Relaxed surfaces of Rb2PdGeO4 (P21)

Miller indices refer to the conventional cell with roughly a = 5.7 Å, b = 7.5 Å, c = 7.2 Å, beta = 112.2°. A slab's termination, or an adsorbate's site, needn't be the most stable one. Unless it was free, the lattice is the bulk crystal's, which may come from another functional.

A (001) slab (4 Ge, 16 O, 4 Pd and 8 Rb atoms), relaxed in r2SCAN:
32
Lattice="5.708 0 0 0 7.4705 0 0 0 27.5261" pbc="T T F"
Rb 2.569 3.911 7.905
O 4.347 5.749 8.224
O 1.401 6.432 8.543
Rb 0.049 1.341 8.787
Ge 0.024 5.663 9.341
Pd 3.168 6.761 9.555
O 0.553 4.052 9.827
O 3.53 3.013 10.288
O 4.934 6.697 10.563
O 2.187 0.415 10.979
Pd 5.284 3.047 11.303
Ge 2.708 2.005 11.508
O 1.343 2.763 12.348
Rb 2.801 5.254 12.257
O 4.071 2.106 12.679
Rb 0.132 0.055 12.94
Rb 5.576 3.79 14.586
O 1.637 5.841 14.847
O 4.365 6.498 15.178
Rb 2.907 1.518 15.269
Ge 3 5.74 16.018
Pd 0.424 6.782 16.223
O 3.521 4.151 16.547
O 0.774 2.962 16.963
O 2.178 6.748 17.238
O 5.155 0.317 17.699
Pd 2.54 3.026 17.971
Ge 5.684 1.927 18.185
Rb 5.659 5.076 18.739
O 4.307 2.696 18.983
O 1.361 2.014 19.302
Rb 3.139 0.175 19.621

A (011) slab (6 Ge, 24 O, 6 Pd and 12 Rb atoms), relaxed in r2SCAN with the first 16 atoms held:
48
Lattice="5.708 0 0 -2.7128 10.0132 0 0 0 30.0349" pbc="T T F"
Rb 2.94 2.141 12.924
Rb 0.056 7.314 13.112
O 0.824 4.431 13.182
Pd 2.579 5.098 13.915
O 4.353 0.162 14.475
O -1.095 9.459 14.702
Ge 0.003 4.425 14.765
O -1.358 5.549 14.902
Pd 0.417 1.091 15.036
O -0.54 2.869 15.375
Ge 2.992 0.171 15.608
O 1.377 5.243 15.588
O 2.171 1.744 15.782
Rb 2.86 7.79 15.898
Rb 3.13 3.866 17.11
O 0.822 9.402 17.085
O 3.545 0.086 8.136
Rb 3.168 7.791 8.1
Rb 2.86 3.03 8.299
Pd 5.334 0.678 8.999
O -1.39 5.669 9.462
Ge 0.015 9.982 9.711
O 1.595 4.968 9.756
O 1.403 1.144 9.874
Pd 0.395 6.617 9.981
O -0.586 8.417 10.231
O 4.037 0.77 10.637
Ge 2.973 5.73 10.624
O 2.151 7.316 10.709
Rb -0.146 3.355 10.971
O 3.541 4.992 12.104
Rb 3.131 9.408 12.167
Rb 0.232 6.569 17.933
Rb 0.083 1.751 18.196
O -1.867 8.905 18.157
Pd -0.111 9.502 18.915
O 1.54 4.549 19.385
O 4.423 3.804 19.603
Ge 3.017 8.829 19.748
O 1.643 9.933 19.902
Pd 3.294 5.454 19.964
O 2.373 7.247 20.164
Ge 0.158 4.43 20.527
O -0.648 6.05 20.637
O -1.262 9.493 20.605
Rb 2.948 2.155 21.387
O 0.541 3.518 21.899
Rb 0.483 7.954 22.046

A (101) slab (6 Ge, 24 O, 6 Pd and 12 Rb atoms), relaxed in r2SCAN:
48
Lattice="7.4705 0 0 0 10.7409 0 0 0 26.382" pbc="T T F"
Rb 4.311 2.126 7.547
O 1.525 2.341 7.993
Pd 0.539 0.651 8.492
O 7.173 9.633 8.923
O 4.418 0.09 9.11
Rb 7.461 6.702 9.056
O 5.042 7.941 9.643
Ge 1.769 2.789 9.714
Ge 5.563 9.583 9.682
O 0.995 4.331 10.014
O 3.478 2.829 10.15
Rb 3.741 5.612 10.228
O 1.019 1.259 10.285
Rb 2.305 9.365 10.329
Pd 4.533 1.177 10.857
O 5.511 10.206 11.368
O 1.649 6.895 11.532
Pd 0.795 5.06 11.933
O 7.297 3.393 12.584
O 4.666 4.926 12.588
Rb 6.115 7.619 12.554
Rb 0.061 0.604 12.696
O 4.828 1.966 12.759
Ge 5.618 3.511 13.077
Ge 1.883 7.23 13.305
O 1.093 8.775 13.623
Rb 3.796 10.137 13.686
Rb 2.38 3.122 13.828
O 0.931 5.815 13.793
O 3.562 7.348 13.798
Pd 4.53 5.681 14.449
O 5.384 3.846 14.85
O 1.776 0.535 15.014
Pd 0.798 9.563 15.525
Rb 6.041 1.375 16.052
O 4.754 9.482 16.097
Rb 0.006 5.129 16.154
O 7.213 7.912 16.232
O 4.731 6.41 16.368
Ge 1.828 1.158 16.7
O 1.307 2.8 16.739
Ge 5.505 7.951 16.668
Rb 3.726 4.039 17.326
O 0.683 10.651 17.272
O 3.438 1.108 17.459
Pd 4.274 10.089 17.89
O 5.26 8.4 18.389
Rb 0.575 8.615 18.835
